Relaxed surfaces of Al3Si (Pm-3m)

Miller indices refer to the conventional cell with roughly a = 4.0 Å. A slab's termination, or an adsorbate's site, needn't be the most stable one. Unless it was free, the lattice is the bulk crystal's, which may come from another functional.

A (111) slab (12 Al and 4 Si atoms), relaxed in r2SCAN:
16
Lattice="5.5756 0 0 2.7878 4.8286 0 0 0 20.7487" pbc="T T F"
Al 4.192 2.42 6.892
Al 6.959 2.42 6.892
Al 5.576 4.816 6.892
Si 0 0 7.04
Al 1.398 0.807 9.235
Al 4.178 0.807 9.235
Al 2.788 3.214 9.235
Si 5.576 3.219 9.252
Si 2.788 1.61 11.496
Al 5.576 1.614 11.514
Al 4.186 4.022 11.514
Al 6.965 4.022 11.514
Si 0 0 13.708
Al 2.788 0.012 13.857
Al 1.405 2.408 13.857
Al 4.171 2.408 13.857

A (111) slab with F added as an adsorbate (36 Al, 1 F and 12 Si atoms), relaxed in r2SCAN with the first 24 atoms held:
49
Lattice="8.3634 4.8286 0 0 9.6572 0 0 0 20.7487" pbc="T T F"
Al 1.383 2.42 5.642
Al 4.192 2.42 5.642
Al 0 4.816 5.642
Al 5.576 4.816 5.642
Al 1.405 7.249 5.642
Al 4.171 7.249 5.642
Al 6.98 7.249 5.642
Al 2.788 9.645 5.642
Al 6.959 12.078 5.642
Si 0 0 5.79
Si 2.788 4.829 5.79
Si 5.576 9.657 5.79
Al 1.398 0.807 7.985
Si 0 3.219 8.002
Al 2.788 3.214 7.985
Si 5.576 3.219 8.002
Al 1.39 5.636 7.985
Al 4.186 5.636 7.985
Al 6.965 5.636 7.985
Al 0 8.043 7.985
Si 2.788 8.048 8.002
Al 5.576 8.043 7.985
Al 4.178 10.464 7.985
Al 6.974 10.464 7.985
Al 1.412 4.034 10.228
Al 4.193 4.022 10.239
Si 5.58 6.44 10.155
Al 2.79 6.45 10.239
Si 2.794 11.258 10.203
Si 8.359 11.275 10.203
Al 8.333 6.446 10.293
Al 6.961 8.824 10.291
Al 1.402 8.873 10.263
Al 4.198 8.875 10.254
Al 5.596 11.266 10.263
Al 6.997 13.684 10.254
Si 2.846 4.863 12.41
Si 0.039 0.039 12.468
Si 5.629 9.671 12.468
Al 1.486 2.455 12.575
Al 0.08 4.892 12.576
Al 5.652 4.908 12.565
Al 4.285 7.271 12.564
Al 2.855 9.708 12.643
Al 7.045 12.108 12.643
Al 1.47 7.297 12.651
Al 4.264 12.113 12.652
Al 7.05 7.297 13.207
F 7.083 7.315 14.876

A (111) slab with F added as an adsorbate (36 Al, 1 F and 12 Si atoms), relaxed in r2SCAN with the first 24 atoms held:
49
Lattice="8.3634 4.8286 0 0 9.6572 0 0 0 20.7487" pbc="T T F"
Al 1.383 2.42 5.642
Al 4.192 2.42 5.642
Al 0 4.816 5.642
Al 5.576 4.816 5.642
Al 1.405 7.249 5.642
Al 4.171 7.249 5.642
Al 6.98 7.249 5.642
Al 2.788 9.645 5.642
Al 6.959 12.078 5.642
Si 0 0 5.79
Si 2.788 4.829 5.79
Si 5.576 9.657 5.79
Al 1.398 0.807 7.985
Si 0 3.219 8.002
Al 2.788 3.214 7.985
Si 5.576 3.219 8.002
Al 1.39 5.636 7.985
Al 4.186 5.636 7.985
Al 6.965 5.636 7.985
Al 0 8.043 7.985
Si 2.788 8.048 8.002
Al 5.576 8.043 7.985
Al 4.178 10.464 7.985
Al 6.974 10.464 7.985
Si 2.777 1.616 10.116
Al 1.351 4.064 10.242
Si 5.514 6.443 10.18
Al 8.307 6.455 10.242
Al 4.139 8.852 10.22
Al 5.554 11.304 10.22
Si 8.328 11.317 10.18
Al 4.147 4.024 10.278
Al 6.942 4.056 10.252
Al 2.746 6.446 10.252
Al 1.377 8.882 10.278
Al 6.936 8.872 10.277
Si 5.469 9.719 12.337
Al 1.631 2.277 12.371
Si 2.741 4.847 12.462
Si 8.324 4.86 12.462
Al 4.205 7.192 12.617
Al 6.92 7.218 12.615
Al 8.36 9.713 12.615
Al 7.025 12.077 12.617
Al 5.588 4.824 12.657
Al 1.404 7.235 12.657
Al 2.846 9.58 12.687
Al 4.278 12.06 12.687
F 7.807 8.369 13.818

A (111) slab (36 Al and 12 Si atoms), relaxed in r2SCAN with the first 24 atoms held:
48
Lattice="8.3634 4.8286 0 0 9.6572 0 0 0 20.7487" pbc="T T F"
Al 1.383 2.42 5.642
Al 4.192 2.42 5.642
Al 0 4.816 5.642
Al 5.576 4.816 5.642
Al 1.405 7.249 5.642
Al 4.171 7.249 5.642
Al 6.98 7.249 5.642
Al 2.788 9.645 5.642
Al 6.959 12.078 5.642
Si 0 0 5.79
Si 2.788 4.829 5.79
Si 5.576 9.657 5.79
Al 1.398 0.807 7.985
Si 0 3.219 8.002
Al 2.788 3.214 7.985
Si 5.576 3.219 8.002
Al 1.39 5.636 7.985
Al 4.186 5.636 7.985
Al 6.965 5.636 7.985
Al 0 8.043 7.985
Si 2.788 8.048 8.002
Al 5.576 8.043 7.985
Al 4.178 10.464 7.985
Al 6.974 10.464 7.985
Si 2.785 1.609 10.206
Si 5.573 6.436 10.21
Si 8.362 11.264 10.206
Al 0 1.605 10.258
Al 1.396 4.025 10.256
Al 4.178 4.024 10.257
Al 6.972 4.025 10.257
Al 2.786 6.434 10.257
Al 1.39 8.854 10.256
Al 4.184 8.854 10.257
Al 6.965 8.854 10.258
Al 5.575 11.263 10.256
Si 2.786 4.827 12.463
Si 8.356 4.827 12.463
Si 5.57 9.651 12.463
Al 1.396 2.407 12.638
Al 5.572 4.832 12.641
Al 1.378 7.238 12.637
Al 4.183 7.237 12.641
Al 6.954 7.234 12.637
Al 2.78 9.665 12.637
Al 8.359 9.661 12.638
Al 4.169 12.06 12.637
Al 6.973 12.06 12.637
